Relaxed surfaces of MgNi2Ge2 (Cmcm)

Miller indices refer to the conventional cell with roughly a = 6.5 Å, b = 5.3 Å, c = 8.8 Å. A slab's termination, or an adsorbate's site, needn't be the most stable one. Unless it was free, the lattice is the bulk crystal's, which may come from another functional.

A (001) slab (8 Ge, 4 Mg and 8 Ni atoms), relaxed in r2SCAN:
20
Lattice="5.2473 0 0 0 6.4726 0 0 0 23.3309" pbc="T T F"
Mg 4.031 0 7.697
Ge 1.586 0 8.44
Ge 4.276 3.236 8.542
Ni 0.007 1.315 9.477
Ni 2.662 1.872 9.467
Ni 2.662 4.601 9.467
Ni 0.007 5.157 9.477
Ge 1.029 3.236 10.309
Ge 3.646 0 10.52
Mg 3.704 3.236 11.647
Mg 1.081 0 11.684
Ge 1.023 3.236 12.811
Ge 3.652 0 13.022
Ni 0.038 1.365 13.864
Ni 2.631 1.921 13.854
Ni 2.631 4.551 13.854
Ni 0.038 5.108 13.864
Ge 1.653 0 14.789
Ge 4.21 3.236 14.891
Mg 1.407 3.236 15.634

A (001) slab with C added as an adsorbate (1 C, 16 Ge, 8 Mg and 16 Ni atoms), relaxed in r2SCAN with the first 22 atoms held:
41
Lattice="5.2473 6.4726 0 -5.2473 6.4726 0 0 0 23.3309" pbc="T T F"
Mg -1.217 6.473 6.447
Mg 4.031 6.473 6.447
Ge -3.661 6.473 7.19
Ge 1.586 6.473 7.19
Ge -0.971 3.236 7.292
Ge -0.971 9.709 7.292
Ni 0.007 1.315 8.227
Ni -2.586 4.601 8.217
Ni 2.662 4.601 8.217
Ni 0.007 5.157 8.227
Ni 0.007 7.788 8.227
Ni -2.586 8.344 8.217
Ni 2.662 8.344 8.217
Ni 0.007 11.63 8.227
Ge 1.029 3.236 9.059
Ge 1.029 9.709 9.059
Ge -1.601 6.473 9.27
Ge 3.646 6.473 9.27
Mg -1.543 3.236 10.397
Mg -4.166 6.473 10.434
Mg 1.081 6.473 10.434
Mg -1.543 9.709 10.397
Ge 1.049 3.236 11.523
Ge 1.044 9.709 11.608
Ge 3.635 6.439 11.789
Ge -1.613 6.506 11.789
Ni -0.029 1.445 12.6
Ni -0.029 5.027 12.6
Ni 0.049 7.837 12.639
Ni 0.049 11.581 12.639
C -0.909 3.236 12.66
Ni -2.476 4.474 12.674
Ni 2.581 4.533 12.652
Ni -2.666 8.412 12.652
Ni 2.771 8.471 12.674
Ge -3.615 6.48 13.524
Ge 1.632 6.465 13.524
Ge -1.066 9.709 13.653
Mg 1.261 3.236 14.408
Mg 1.329 9.709 14.491
Ge -1.305 3.236 14.667

A (001) slab (16 Ge, 8 Mg and 16 Ni atoms), relaxed in r2SCAN with the first 22 atoms held:
40
Lattice="5.2473 6.4726 0 -5.2473 6.4726 0 0 0 23.3309" pbc="T T F"
Mg -1.217 6.473 6.447
Mg 4.031 6.473 6.447
Ge -3.661 6.473 7.19
Ge 1.586 6.473 7.19
Ge -0.971 3.236 7.292
Ge -0.971 9.709 7.292
Ni 0.007 1.315 8.227
Ni -2.586 4.601 8.217
Ni 2.662 4.601 8.217
Ni 0.007 5.157 8.227
Ni 0.007 7.788 8.227
Ni -2.586 8.344 8.217
Ni 2.662 8.344 8.217
Ni 0.007 11.63 8.227
Ge 1.029 3.236 9.059
Ge 1.029 9.709 9.059
Ge -1.601 6.473 9.27
Ge 3.646 6.473 9.27
Mg -1.543 3.236 10.397
Mg -4.166 6.473 10.434
Mg 1.081 6.473 10.434
Mg -1.543 9.709 10.397
Ge 1.016 3.236 11.563
Ge 1.019 9.709 11.561
Ge -1.598 6.472 11.772
Ge 3.649 6.473 11.772
Ni 0.036 1.362 12.614
Ni -2.62 4.551 12.607
Ni 2.625 4.552 12.606
Ni 0.036 5.111 12.614
Ni 0.034 7.837 12.615
Ni -2.622 8.393 12.606
Ni 2.627 8.395 12.607
Ni 0.034 11.581 12.615
Ge -3.599 6.472 13.544
Ge 1.648 6.474 13.544
Ge -1.041 3.236 13.643
Ge -1.043 9.709 13.641
Mg 1.405 3.236 14.388
Mg 1.401 9.709 14.384
